Relaxed structures from a DFT study of interstitial H near the interface of SiO2 on Si(110)

They can include metastable forms and reference structures, such as a clean host or a free molecule. Learned potentials proposed many of the starting structures, and made any amorphous part.

A periodic cell (H13O146Si304, charge +1), relaxed in HSE06:
463
Lattice="10.8886 11.5491 0 -10.8886 11.5491 0 -0.1241 0.8352 31.0585" pbc="T T T"
Si 1.534 4.095 0.542
Si 1.514 15.643 0.544
Si -9.373 11.864 0.639
Si 1.499 11.859 0.637
Si 2.9 6.029 0.717
Si 1.484 7.881 0.726
Si -8.159 9.866 0.738
Si 2.737 9.872 0.737
Si -2.955 13.726 0.656
Si 7.956 13.702 0.666
Si -2.925 17.643 0.652
Si 2.847 17.6 0.703
Si 1.429 19.456 0.697
Si -2.941 6.127 0.765
Si 8.066 9.937 0.816
Si -7.975 13.751 0.793
Si 2.902 13.752 0.781
Si 6.698 15.688 0.828
Si 6.687 8.044 0.87
Si -4.22 8.082 0.882
Si -2.838 9.974 0.856
Si -4.281 11.797 0.871
Si 6.626 11.772 0.861
Si -4.21 15.696 0.872
Si 0.048 4.111 2.446
Si 0.027 15.674 2.445
Si 0.021 0.296 2.51
Si -1.369 2.204 2.468
Si -1.325 6.047 2.504
Si 0.018 11.859 2.515
Si -1.382 13.757 2.457
Si -1.371 17.596 2.464
Si 0.012 7.98 2.575
Si -1.34 9.921 2.646
Si -0.01 19.514 2.57
Si -1.347 21.463 2.629
Si 4.095 6.037 2.729
Si -6.898 9.894 2.722
Si 4.001 9.886 2.721
Si 4.067 17.591 2.709
Si -5.521 7.999 2.798
Si 5.391 7.999 2.792
Si -5.553 11.812 2.798
Si 5.346 11.805 2.785
Si -6.834 13.77 2.814
Si 4.065 13.768 2.791
Si -5.469 15.669 2.811
Si 5.422 15.688 2.779
Si 1.295 4.135 4.49
Si -2.703 6.05 4.483
Si -9.592 11.835 4.521
Si 1.306 11.841 4.518
Si -2.696 13.749 4.469
Si 8.19 13.747 4.468
Si 1.289 15.681 4.48
Si -2.695 17.597 4.47
Si 1.299 19.517 4.543
Si 2.663 6.049 4.572
Si -4.056 7.98 4.608
Si 1.31 7.971 4.555
Si 6.836 7.975 4.612
Si -8.254 9.899 4.603
Si -2.704 9.909 4.575
Si 2.642 9.906 4.601
Si 8.186 9.905 4.566
Si -4.066 11.829 4.594
Si 6.823 11.823 4.589
Si -8.253 13.761 4.635
Si 2.647 13.77 4.622
Si -4.04 15.674 4.622
Si 6.843 15.673 4.604
Si 2.655 17.596 4.57
Si -1.384 2.199 6.43
Si -0.037 4.13 6.434
Si -1.383 6.056 6.442
Si -1.382 13.748 6.43
Si -0.036 15.679 6.43
Si -1.387 17.603 6.435
Si -0.032 0.277 6.463
Si 4.064 6.048 6.471
Si -5.463 7.974 6.498
Si -0.029 7.975 6.485
Si 5.429 7.974 6.5
Si -6.829 9.903 6.482
Si -1.374 9.904 6.501
Si 4.063 9.903 6.484
Si -5.462 11.83 6.49
Si -0.025 11.831 6.462
Si 5.428 11.831 6.487
Si -6.827 13.757 6.503
Si 4.063 13.757 6.497
Si -5.453 15.676 6.501
Si 5.434 15.677 6.492
Si 4.061 17.596 6.466
Si -0.031 19.52 6.48
Si -1.378 21.449 6.497
Si 1.342 4.128 8.358
Si 2.708 6.049 8.391
Si -2.757 6.055 8.364
Si -4.114 7.978 8.422
Si 1.352 7.975 8.396
Si 6.774 7.976 8.425
Si -8.18 9.9 8.41
Si -2.754 9.902 8.405
Si 2.711 9.901 8.411
Si 8.134 9.899 8.402
Si -9.54 11.826 8.38
Si -4.111 11.827 8.409
Si 1.351 11.826 8.381
Si 6.777 11.826 8.407
Si 8.137 13.75 8.357
Si -8.186 13.753 8.411
Si -2.751 13.75 8.357
Si 2.704 13.754 8.407
Si -4.108 15.675 8.417
Si 1.341 15.677 8.354
Si 6.781 15.676 8.409
Si -2.755 17.603 8.361
Si 2.707 17.599 8.388
Si 1.349 19.523 8.391
Si -1.382 2.199 10.272
Si -0.027 4.129 10.276
Si -1.383 6.057 10.277
Si 4.063 6.052 10.316
Si -5.468 7.977 10.347
Si -0.015 7.976 10.316
Si -6.829 9.899 10.341
Si -1.376 9.898 10.31
Si 4.061 9.898 10.343
Si -10.911 11.822 10.298
Si -5.472 11.824 10.326
Si -0.021 11.823 10.299
Si 5.417 11.823 10.325
Si -1.381 13.748 10.273
Si 4.058 13.75 10.326
Si -6.831 13.75 10.33
Si -5.47 15.674 10.331
Si -0.027 15.679 10.274
Si 5.417 15.675 10.325
Si -1.384 17.606 10.275
Si 4.062 17.601 10.312
Si -0.015 19.524 10.314
Si -1.377 21.446 10.308
Si 5.421 7.976 10.351
Si 1.331 4.133 12.201
Si -2.743 6.056 12.199
Si 2.697 6.053 12.226
Si -2.73 9.897 12.232
Si 8.159 9.896 12.231
Si -9.557 11.814 12.229
Si -4.097 11.812 12.23
Si 1.332 11.814 12.231
Si 6.791 11.811 12.23
Si -8.211 13.747 12.229
Si -2.747 13.745 12.192
Si 2.678 13.747 12.227
Si 8.141 13.745 12.191
Si -4.098 15.676 12.235
Si 1.332 15.682 12.199
Si 6.79 15.676 12.23
Si -2.742 17.605 12.198
Si 2.697 17.603 12.222
Si -4.1 7.985 12.268
Si 1.338 7.977 12.253
Si 6.789 7.984 12.272
Si -8.19 9.899 12.265
Si 2.699 9.899 12.268
Si 1.337 19.526 12.251
Si -1.366 2.191 14.086
Si -0.028 4.124 14.119
Si -1.387 6.06 14.113
Si 4.084 6.069 14.127
Si -5.47 11.821 14.139
Si 5.419 11.82 14.141
Si -6.817 13.732 14.115
Si -1.365 13.74 14.087
Si 4.071 13.731 14.114
Si -5.479 15.662 14.141
Si -0.028 15.673 14.116
Si 5.409 15.662 14.138
Si -1.387 17.61 14.112
Si 4.083 17.618 14.123
Si -5.472 7.994 14.196
Si -0.02 7.975 14.184
Si 5.418 7.994 14.202
Si -6.849 9.902 14.212
Si -1.388 9.889 14.165
Si 4.039 9.902 14.217
Si -0.023 11.814 14.157
Si -0.021 19.525 14.182
Si -1.389 21.439 14.163
Si -0.024 23.364 14.153
Si 1.463 4.105 15.943
Si 1.462 15.653 15.939
Si -2.818 6.051 15.974
Si 2.716 6.066 16.021
Si -2.815 9.902 16.041
Si 8.074 9.902 16.041
Si 6.782 11.85 16.049
Si -4.103 11.852 16.045
Si -2.678 13.747 16.013
Si 8.208 13.745 16.011
Si -4.099 15.64 16.038
Si 6.789 15.639 16.034
Si -2.818 17.602 15.972
Si 2.713 17.614 16.016
Si 1.3 7.964 16.147
Si -9.561 11.848 16.087
Si 1.327 11.845 16.093
Si -8.116 13.713 16.052
Si 2.771 13.712 16.052
Si 1.298 19.514 16.146
Si -4.187 7.985 16.178
Si 6.702 7.985 16.186
Si -8.223 9.898 16.158
Si 2.667 9.896 16.165
Si 0.175 4.191 17.841
Si -1.388 5.933 17.792
Si 0.174 15.742 17.837
Si -1.388 17.484 17.788
Si -1.25 2.327 17.904
Si -1.477 9.963 17.944
Si -1.251 13.878 17.909
Si 4.031 17.521 17.949
Si -1.472 21.514 17.941
Si 4.036 5.973 17.956
Si -0.217 7.961 17.989
Si -5.433 11.793 17.985
Si -0.05 11.82 18.023
Si 5.452 11.789 17.992
Si -6.763 13.728 17.991
Si 4.124 13.727 17.991
Si -5.425 15.652 17.989
Si 5.46 15.651 17.984
Si -0.216 19.51 17.99
Si -0.046 23.37 18.017
Si -5.621 7.937 18.135
Si -6.907 9.978 18.142
Si 5.276 7.934 18.153
Si 3.979 9.971 18.155
O -2.294 5.501 19.108
O -2.287 14.306 19.121
O 8.596 14.301 19.111
O -2.296 17.055 19.102
H -7.665 13.738 19.179
H 3.22 13.741 19.178
O 0.995 4.335 19.279
O 3.107 5.909 19.309
O -2.356 10.096 19.339
O 8.541 10.107 19.335
O -4.467 11.699 19.316
O 6.419 11.694 19.321
O 0.995 15.886 19.274
O 3.107 17.459 19.305
O -10.032 11.612 19.378
O 0.848 11.608 19.388
O -4.511 15.67 19.368
O 6.375 15.671 19.363
O -7.764 10.296 19.527
O 3.11 10.282 19.537
O -4.819 7.673 19.568
O 6.081 7.668 19.585
Si -2.932 4.127 19.684
Si -2.928 15.683 19.688
Si 1.903 5.319 20.195
Si -3.465 10.841 20.239
Si 7.433 10.845 20.241
Si 1.902 16.87 20.19
Si 0.279 7.913 20.269
Si -9.13 10.665 20.333
Si 1.748 10.658 20.342
Si 0.285 19.468 20.272
O 1.059 20.816 20.725
O 1.048 6.566 20.76
O 1.035 9.268 20.75
O 1.049 18.115 20.759
H -1.041 7.92 20.924
H -1.033 19.483 20.933
Si -4.792 8.179 21.093
Si 6.12 8.178 21.111
O -4.236 9.696 21.081
O 6.678 9.693 21.087
O -2.603 4.105 21.241
O -2.595 15.675 21.243
O -2.813 11.873 21.297
O 8.078 11.887 21.293
O 2.48 16.049 21.445
O 2.481 4.505 21.453
O 1.909 11.444 21.739
O -8.959 11.458 21.721
O -6.266 8.208 21.776
O 4.645 8.218 21.791
O -3.913 7.197 22.056
O -3.894 18.751 22.083
O -5.955 15.501 22.343
O 4.928 15.497 22.344
O -7.826 13.642 22.359
O 3.059 13.637 22.357
Si -7.551 15.225 22.511
Si 3.333 15.222 22.506
Si -2.178 4.579 22.699
Si -2.171 16.139 22.706
O -1.715 6.139 22.772
Si -3.199 12.364 22.786
Si 7.69 12.364 22.786
O -4.284 13.547 22.787
O 6.592 13.539 22.795
O -1.701 17.693 22.797
Si -8.831 12.518 22.929
Si 2.057 12.517 22.936
O -0.948 3.702 23.24
Si -2.794 7.256 23.237
O -0.948 15.244 23.236
Si -2.781 18.806 23.276
O 0.685 1.674 23.423
Si -6.447 8.327 23.378
Si 4.467 8.333 23.394
O -2.473 8.847 23.415
O 0.681 13.213 23.431
Si 6.064 14.944 23.369
Si -4.817 14.951 23.366
O -2.454 20.396 23.449
O -3.544 4.366 23.565
O -3.88 11.146 23.569
O 7.015 11.138 23.558
O -1.868 12.794 23.568
O 9.013 12.809 23.57
O -3.538 15.922 23.567
O -7.675 9.281 23.753
O 3.249 9.307 23.76
Si -0.698 2.276 23.962
O 2.933 4.042 24.045
O 4.106 6.869 24.001
O -5.065 8.894 24.019
O 5.847 8.89 24.044
H 0.403 9.622 23.951
Si -0.702 13.824 23.966
O 2.92 15.589 24.038
O 4.099 18.412 23.997
Si -3.662 9.687 24.172
Si 7.246 9.694 24.194
O -8.223 11.769 24.234
O 2.654 11.761 24.241
H 0.393 20.721 24.564
O 0.792 21.589 24.622
Si -8.503 10.257 24.741
O -3.068 6.831 24.801
O 0.837 9.862 24.769
Si 2.409 10.247 24.769
O -5.548 14.811 24.813
O 5.326 14.813 24.817
O -3.048 18.382 24.839
Si -6.992 15.339 25.329
Si 3.878 15.336 25.326
Si 3.602 6.687 25.53
Si 3.597 18.238 25.528
O -0.783 2.529 25.573
O 1.999 6.933 25.641
O -0.788 14.072 25.574
O 1.999 18.506 25.647
O -3.28 9.882 25.731
O 7.618 9.925 25.748
O -0.625 7.124 25.931
O -0.6 18.688 25.941
Si -2.093 6.453 26.03
O -1.865 4.863 26.128
O 4.007 5.223 26.081
O -1.828 16.422 26.143
O 3.991 16.77 26.08
Si -2.082 18.016 26.086
O -8.006 10.016 26.272
O 2.899 10.044 26.302
H -4.127 12.228 26.334
H 6.664 12.245 26.265
O -7.625 14.228 26.3
O 3.233 14.227 26.294
O -6.519 7.822 26.373
O 4.353 7.832 26.374
Si -1.423 3.434 26.744
Si 0.797 7.042 26.7
Si -1.428 14.981 26.749
Si 0.807 18.574 26.734
Si -4.081 10.837 26.778
Si 6.79 10.88 26.774
O -5.558 10.254 26.95
Si -6.805 9.266 27.046
O 5.344 10.236 26.988
Si 4.088 9.263 27.073
O -2.82 7.022 27.378
O -2.748 14.34 27.446
O 8.138 14.361 27.45
O -2.762 18.579 27.436
O 1.404 12.804 27.623
O -9.498 12.854 27.603
O 0.873 5.791 27.7
O 0.976 8.316 27.669
Si -8.227 13.835 27.731
Si 2.66 13.814 27.732
O 0.9 17.293 27.684
O 1.016 19.836 27.706
O -0.401 3.61 27.987
O -0.396 15.12 27.992
O -3.372 10.733 28.231
O 7.51 10.893 28.219
O -0.991 11.906 28.341
O 9.892 12.027 28.378
O 2.185 3.642 28.485
O 2.177 15.151 28.508
O -1.188 20.978 28.525
Si 0.81 4.477 28.605
O -7.012 8.896 28.615
O 3.858 8.881 28.634
O -7.133 13.053 28.632
O 3.792 13.06 28.611
Si 0.804 15.995 28.612
Si -3.541 6.522 28.703
O -1.22 9.294 28.738
O -3.499 16.502 28.739
Si -10.321 12.112 28.772
Si 0.561 12.073 28.781
Si -3.426 14.908 28.804
Si 7.495 14.888 28.832
Si -3.472 18.1 28.798
O -3.396 4.96 28.85
O -5.019 7.084 28.889
Si 0.407 9.126 28.914
Si -1.952 10.751 28.941
Si 8.947 10.812 28.897
O -4.947 14.397 28.889
O 5.952 14.459 28.914
O -4.982 18.681 28.881
Si 0.371 20.725 28.87
O 1.135 22.152 28.932
O 1.122 10.565 28.982
Si -6.155 7.994 29.642
Si 4.761 7.987 29.644
H -2.007 7.897 29.739
Si -6.081 13.618 29.715
Si 4.819 13.636 29.712
O -2.572 7.133 30.012
O 8.339 14.424 30.138
O -2.581 14.466 30.126
O -2.599 18.539 30.103
O 0.575 4.867 30.16
O 0.653 12.833 30.204
O -10.188 12.863 30.201
O 0.568 16.398 30.16
O 0.489 20.062 30.335
O 0.555 8.418 30.353
O 3.765 6.997 30.454
O -2.082 10.93 30.528
O 8.833 10.892 30.499
O 3.744 18.566 30.454
O -5.333 8.972 30.624
O -5.366 12.454 30.579
O 5.543 12.474 30.563
O 5.513 8.99 30.658
H -7.334 10.692 30.66
H 3.553 10.71 30.652
O -6.887 14.589 30.725
O 3.998 14.596 30.717
H -5.299 16.578 30.806
H 5.605 16.615 30.77

A periodic cell (H13O146Si304, net moment 1 μB), relaxed in HSE06:
463
Lattice="10.8886 11.5491 0 -10.8886 11.5491 0 -0.1241 0.8352 31.0585" pbc="T T T"
H -1.386 4.64 0.042
Si -2.454 5.6 0.466
Si 1.541 4.089 0.559
Si -9.375 11.857 0.643
Si 1.516 11.857 0.649
Si 1.51 15.629 0.555
Si 2.876 6.041 0.701
Si 1.449 7.893 0.695
Si -8.159 9.854 0.737
Si 2.736 9.861 0.741
Si -2.955 13.686 0.653
Si 7.925 13.681 0.673
Si -2.932 17.612 0.656
Si 2.842 17.584 0.698
Si 1.429 19.444 0.695
Si -2.797 9.894 0.8
Si 8.06 9.91 0.818
Si -4.257 11.728 0.848
Si 6.629 11.743 0.849
Si -7.969 13.738 0.8
Si 2.91 13.748 0.802
Si -4.173 7.992 0.853
Si 6.688 8.015 0.876
Si -4.212 15.66 0.873
Si 6.685 15.659 0.881
Si 0.012 0.301 2.51
Si -1.376 2.214 2.461
Si 0.035 4.137 2.462
Si -1.363 6.077 2.529
Si 0.015 11.843 2.513
Si -1.384 13.741 2.458
Si 0.021 15.66 2.451
Si -1.373 17.584 2.465
Si 0.016 7.969 2.578
Si -1.34 9.903 2.629
Si -0.015 19.507 2.566
Si -1.35 21.46 2.629
Si 4.079 6.033 2.718
Si -6.882 9.862 2.711
Si 4 9.876 2.725
Si 4.063 17.578 2.708
Si -5.494 7.962 2.768
Si 5.387 7.986 2.795
Si -5.531 11.777 2.782
Si 5.348 11.792 2.778
Si -6.816 13.74 2.812
Si 4.072 13.76 2.81
Si -5.481 15.66 2.805
Si 5.414 15.68 2.805
Si 1.299 4.115 4.488
Si -2.702 6.054 4.499
Si -9.588 11.822 4.514
Si 1.301 11.826 4.519
Si -2.703 13.739 4.465
Si 8.191 13.746 4.466
Si 1.289 15.669 4.481
Si -2.699 17.587 4.47
Si 1.296 19.508 4.539
Si 2.66 6.035 4.572
Si -4.065 7.971 4.607
Si 1.313 7.961 4.555
Si 6.835 7.968 4.613
Si -8.248 9.885 4.592
Si -2.703 9.893 4.562
Si 2.644 9.894 4.605
Si 8.184 9.899 4.565
Si -4.063 11.811 4.591
Si 6.824 11.82 4.585
Si -8.243 13.744 4.631
Si 2.642 13.752 4.627
Si -4.046 15.666 4.616
Si 6.846 15.674 4.619
Si 2.651 17.589 4.566
Si -1.383 2.193 6.427
Si -0.033 4.121 6.433
Si -1.384 6.047 6.449
Si -1.385 13.739 6.426
Si -0.037 15.67 6.43
Si -1.387 17.595 6.434
Si -0.029 0.27 6.459
Si 4.065 6.04 6.468
Si -5.469 7.97 6.494
Si -0.028 7.964 6.484
Si 5.43 7.967 6.5
Si -6.834 9.896 6.48
Si -1.376 9.891 6.493
Si 4.066 9.898 6.485
Si -5.461 11.818 6.486
Si -0.03 11.819 6.461
Si 5.43 11.826 6.484
Si -6.823 13.745 6.501
Si 4.061 13.75 6.499
Si -5.453 15.667 6.499
Si 5.434 15.671 6.498
Si 4.059 17.589 6.463
Si -0.033 19.514 6.477
Si -1.378 21.444 6.495
Si 1.342 4.122 8.358
Si -2.754 6.048 8.369
Si 2.709 6.043 8.389
Si -4.116 7.97 8.418
Si 1.353 7.969 8.394
Si 6.775 7.97 8.425
Si -8.183 9.895 8.409
Si -2.754 9.892 8.399
Si 2.711 9.895 8.411
Si 8.134 9.894 8.401
Si -9.542 11.821 8.379
Si -4.111 11.818 8.405
Si 1.348 11.819 8.379
Si 6.778 11.822 8.405
Si -8.184 13.747 8.409
Si -2.751 13.742 8.354
Si 2.703 13.747 8.408
Si 8.139 13.745 8.355
Si -4.107 15.668 8.414
Si 1.34 15.67 8.354
Si 6.78 15.67 8.414
Si -2.754 17.596 8.36
Si 2.705 17.592 8.385
Si 1.348 19.517 8.389
Si -1.382 2.196 10.272
Si -0.027 4.126 10.276
Si 4.063 6.047 10.313
Si -1.384 6.053 10.281
Si -5.468 7.972 10.346
Si -0.014 7.971 10.315
Si -6.829 9.894 10.339
Si -1.377 9.891 10.306
Si 4.062 9.895 10.342
Si -10.911 11.819 10.297
Si -5.472 11.818 10.323
Si -0.022 11.817 10.297
Si 5.418 11.82 10.323
Si -6.83 13.745 10.328
Si -1.382 13.742 10.271
Si 4.057 13.745 10.327
Si -5.47 15.67 10.329
Si -0.027 15.673 10.273
Si 5.417 15.67 10.328
Si -1.384 17.601 10.273
Si 4.061 17.597 10.31
Si -0.016 19.52 10.312
Si -1.377 21.442 10.307
Si 5.422 7.972 10.35
Si 1.332 4.131 12.201
Si -2.743 6.053 12.201
Si 2.698 6.051 12.224
Si -2.729 9.893 12.229
Si 8.159 9.894 12.23
Si -9.557 11.812 12.228
Si -4.098 11.808 12.227
Si 1.331 11.811 12.229
Si 6.791 11.809 12.228
Si -8.211 13.744 12.228
Si -2.747 13.741 12.19
Si 2.678 13.744 12.227
Si 8.141 13.743 12.191
Si -4.098 15.673 12.233
Si 1.332 15.679 12.198
Si 6.789 15.674 12.233
Si -2.742 17.602 12.196
Si 2.698 17.6 12.221
Si 1.337 19.524 12.249
Si -4.101 7.982 12.269
Si 1.338 7.974 12.251
Si 6.789 7.982 12.272
Si -8.19 9.897 12.265
Si 2.7 9.897 12.267
Si -1.365 2.191 14.085
Si -0.027 4.124 14.118
Si -1.388 6.06 14.115
Si 4.084 6.068 14.125
Si -5.47 11.819 14.137
Si 5.419 11.82 14.139
Si -6.818 13.73 14.114
Si -1.365 13.739 14.085
Si 4.071 13.73 14.114
Si -5.479 15.661 14.14
Si -0.027 15.672 14.115
Si 5.408 15.661 14.139
Si -1.387 17.608 14.11
Si 4.083 17.618 14.123
Si -5.471 7.993 14.2
Si -0.019 7.974 14.183
Si 5.418 7.993 14.202
Si -6.85 9.901 14.213
Si -1.389 9.888 14.162
Si 4.04 9.901 14.214
Si -0.023 11.813 14.154
Si -0.02 19.523 14.181
Si -1.389 21.437 14.163
Si -0.023 23.363 14.153
Si 1.463 4.106 15.942
Si 1.463 15.654 15.939
Si -2.819 6.053 15.974
Si 2.717 6.067 16.019
Si -2.814 9.903 16.04
Si 8.075 9.902 16.041
Si -4.103 11.852 16.042
Si 6.786 11.852 16.044
Si -2.679 13.747 16.011
Si 8.21 13.748 16.011
Si -4.1 15.641 16.037
Si 6.788 15.641 16.036
Si -2.818 17.602 15.969
Si 2.715 17.616 16.016
Si 1.299 7.966 16.147
Si -9.562 11.848 16.088
Si 1.328 11.847 16.09
Si -8.116 13.714 16.052
Si 2.773 13.713 16.052
Si 1.298 19.515 16.146
Si -4.188 7.987 16.185
Si 6.702 7.985 16.186
Si -8.223 9.898 16.161
Si 2.668 9.897 16.162
Si 0.175 4.195 17.839
Si -1.389 5.938 17.789
Si 0.174 15.743 17.836
Si -1.388 17.486 17.783
Si -1.251 2.332 17.905
Si -1.474 9.967 17.942
Si -1.251 13.88 17.906
Si -1.474 21.516 17.942
Si 4.034 5.976 17.955
Si -0.217 7.964 17.989
Si -5.432 11.794 17.983
Si -0.046 11.824 18.02
Si 5.458 11.793 17.986
Si -6.762 13.73 17.99
Si 4.126 13.729 17.99
Si -5.425 15.654 17.99
Si 5.462 15.654 17.987
Si 4.032 17.525 17.951
Si -0.217 19.512 17.988
Si -0.048 23.373 18.017
Si -5.619 7.94 18.149
Si -6.908 9.981 18.148
Si 3.984 9.977 18.148
Si 5.275 7.937 18.154
O -2.296 5.508 19.104
O -2.288 14.309 19.115
O 8.599 14.308 19.114
O -2.299 17.058 19.096
H -7.664 13.739 19.178
H 3.224 13.739 19.178
O 0.993 4.34 19.276
O 3.102 5.915 19.305
O -2.353 10.103 19.335
O 8.54 10.108 19.338
O -4.465 11.702 19.311
O 6.422 11.697 19.317
O 0.993 15.887 19.273
O 3.101 17.464 19.302
O -10.036 11.616 19.378
O 0.857 11.617 19.381
O -4.51 15.673 19.369
O 6.377 15.675 19.365
O -7.766 10.308 19.531
O 3.125 10.302 19.529
O -4.826 7.674 19.585
O 6.07 7.672 19.591
Si -2.929 4.135 19.687
Si -2.926 15.686 19.686
Si 1.899 5.327 20.193
Si -3.46 10.849 20.238
Si 7.431 10.848 20.243
Si 1.9 16.872 20.19
Si 0.282 7.926 20.271
Si -9.134 10.671 20.337
Si 1.76 10.671 20.338
Si 0.282 19.47 20.271
O 1.058 9.273 20.725
O 1.059 20.818 20.72
O 1.043 6.573 20.757
O 1.043 18.117 20.757
H -1.035 7.944 20.931
H -1.037 19.489 20.929
Si -4.79 8.19 21.111
Si 6.108 8.185 21.117
O -4.228 9.703 21.079
O 6.671 9.698 21.085
O -2.596 4.12 21.242
O -2.583 15.68 21.238
O -2.811 11.889 21.287
O 8.076 11.892 21.293
O 2.477 4.515 21.45
O 2.481 16.055 21.442
O -8.975 11.463 21.725
O 1.934 11.464 21.724
O -6.265 8.235 21.79
O 4.632 8.23 21.795
O -3.915 7.211 22.078
O -3.909 18.756 22.089
O -7.84 13.647 22.34
O -5.962 15.505 22.334
O 4.932 15.51 22.337
O 3.064 13.649 22.36
Si -7.557 15.227 22.504
Si 3.337 15.232 22.507
Si -2.174 4.599 22.702
Si -2.169 16.147 22.704
O -1.713 6.158 22.771
Si -3.198 12.376 22.779
Si 7.688 12.376 22.786
O -4.287 13.558 22.776
O 6.596 13.555 22.787
O -1.71 17.705 22.792
Si -8.842 12.528 22.93
Si 2.06 12.524 22.934
O -0.947 3.716 23.24
O -0.946 15.259 23.24
Si -2.791 7.27 23.26
Si -2.793 18.812 23.28
O 0.679 1.688 23.43
Si -6.444 8.348 23.396
Si 4.449 8.341 23.4
O -2.474 8.862 23.431
O 0.686 13.229 23.419
Si -4.821 14.96 23.357
Si 6.068 14.96 23.364
O -2.472 20.402 23.449
O -3.542 4.383 23.561
O -3.883 11.156 23.551
O 7.009 11.151 23.555
O -1.872 12.815 23.559
O 9.012 12.821 23.567
O -3.544 15.934 23.553
O -7.671 9.303 23.772
O 3.219 9.294 23.769
Si -0.705 2.292 23.972
O 2.925 4.036 24.038
O 4.101 6.871 24.002
O -5.062 8.912 24.034
O 5.828 8.909 24.044
Si -0.697 13.832 23.963
O 2.928 15.608 24.036
O 4.094 18.43 24
Si -3.659 9.709 24.183
Si 7.232 9.707 24.194
O -8.222 11.789 24.232
O 2.67 11.78 24.239
H 0.393 9.193 24.632
O 0.798 10.059 24.632
H 0.394 20.747 24.635
O 0.797 21.614 24.633
O -3.045 6.843 24.82
Si -8.497 10.283 24.76
Si 2.394 10.271 24.761
O -5.55 14.829 24.805
O 5.333 14.83 24.81
O -3.054 18.385 24.842
Si -7.001 15.336 25.325
Si 3.887 15.356 25.325
Si 3.587 6.691 25.53
Si 3.588 18.253 25.531
O -0.8 2.548 25.577
O 1.984 6.957 25.63
O -0.781 14.077 25.57
O 1.984 18.494 25.644
O -3.284 9.931 25.737
O 7.61 9.937 25.745
O -0.609 18.695 25.944
O -0.613 7.178 25.965
O 3.976 5.221 26.078
Si -2.093 6.493 26.084
O -1.827 16.421 26.138
O 3.997 16.788 26.078
Si -2.087 18.014 26.089
O -1.814 4.905 26.154
O 2.889 10.031 26.289
O -8 10.06 26.291
H -4.216 12.253 26.28
H 6.667 12.256 26.283
O -7.614 14.204 26.283
O 3.247 14.245 26.288
O 4.346 7.826 26.378
O -6.554 7.854 26.368
Si 0.808 7.034 26.734
Si -1.423 14.98 26.749
Si 0.8 18.58 26.737
Si -1.422 3.46 26.762
Si -4.1 10.883 26.777
Si 6.784 10.886 26.78
O -5.551 10.249 26.991
O 5.335 10.241 26.972
Si -6.816 9.284 27.074
Si 4.081 9.264 27.07
O -2.833 7.06 27.401
O -2.746 14.341 27.44
O -2.77 18.57 27.44
O 8.132 14.401 27.461
O -9.493 12.836 27.598
O 1.416 12.841 27.614
O 0.898 5.753 27.679
O 1.045 8.292 27.705
Si -8.213 13.807 27.717
Si 2.674 13.84 27.73
O 0.879 17.316 27.71
O 1.016 19.855 27.689
O -0.379 3.584 27.995
O -0.392 15.13 27.989
O -3.363 10.87 28.213
O 7.507 10.877 28.222
O -0.98 12.014 28.373
O 9.888 12.022 28.386
O 2.215 3.618 28.464
O -1.163 9.418 28.508
O 2.19 15.184 28.496
O -1.188 20.973 28.524
Si 0.839 4.448 28.601
O -7.041 8.908 28.637
O 3.871 8.889 28.634
O -7.118 13.023 28.615
O 3.801 13.08 28.607
Si 0.805 16.003 28.618
O -3.511 16.489 28.737
O -3.403 5.011 28.832
Si -3.554 6.607 28.765
O -5.11 7.053 28.773
Si -10.323 12.111 28.776
Si 0.581 12.107 28.78
Si -3.424 14.895 28.804
Si 7.48 14.955 28.837
Si -3.48 18.086 28.801
Si 0.393 9.171 28.874
Si -1.923 10.795 28.885
Si 8.944 10.805 28.901
O -4.941 14.373 28.896
O 5.941 14.493 28.914
O -4.987 18.671 28.882
Si 0.372 20.724 28.871
O 1.13 22.152 28.947
O 1.15 10.6 28.951
Si -6.173 7.943 29.611
Si 4.759 7.983 29.644
Si -6.078 13.588 29.713
Si 4.826 13.654 29.712
O -2.828 7.251 30.077
O 8.308 14.448 30.143
O -2.573 14.461 30.124
O -2.606 18.518 30.107
O 0.643 4.84 30.152
O -10.181 12.866 30.201
O 0.705 12.861 30.208
O 0.564 16.381 30.171
O 0.494 8.499 30.337
O 0.491 20.048 30.33
O 3.757 6.996 30.447
O 3.701 18.535 30.427
O -2.031 10.873 30.489
O 8.832 10.872 30.504
O 5.547 12.477 30.548
O -5.323 8.86 30.634
O -5.367 12.419 30.572
O 5.517 8.975 30.664
H -7.336 10.674 30.657
H 3.562 10.708 30.664
O -6.892 14.555 30.719
O 3.991 14.59 30.729
H -5.301 16.552 30.806
H 5.616 16.599 30.801
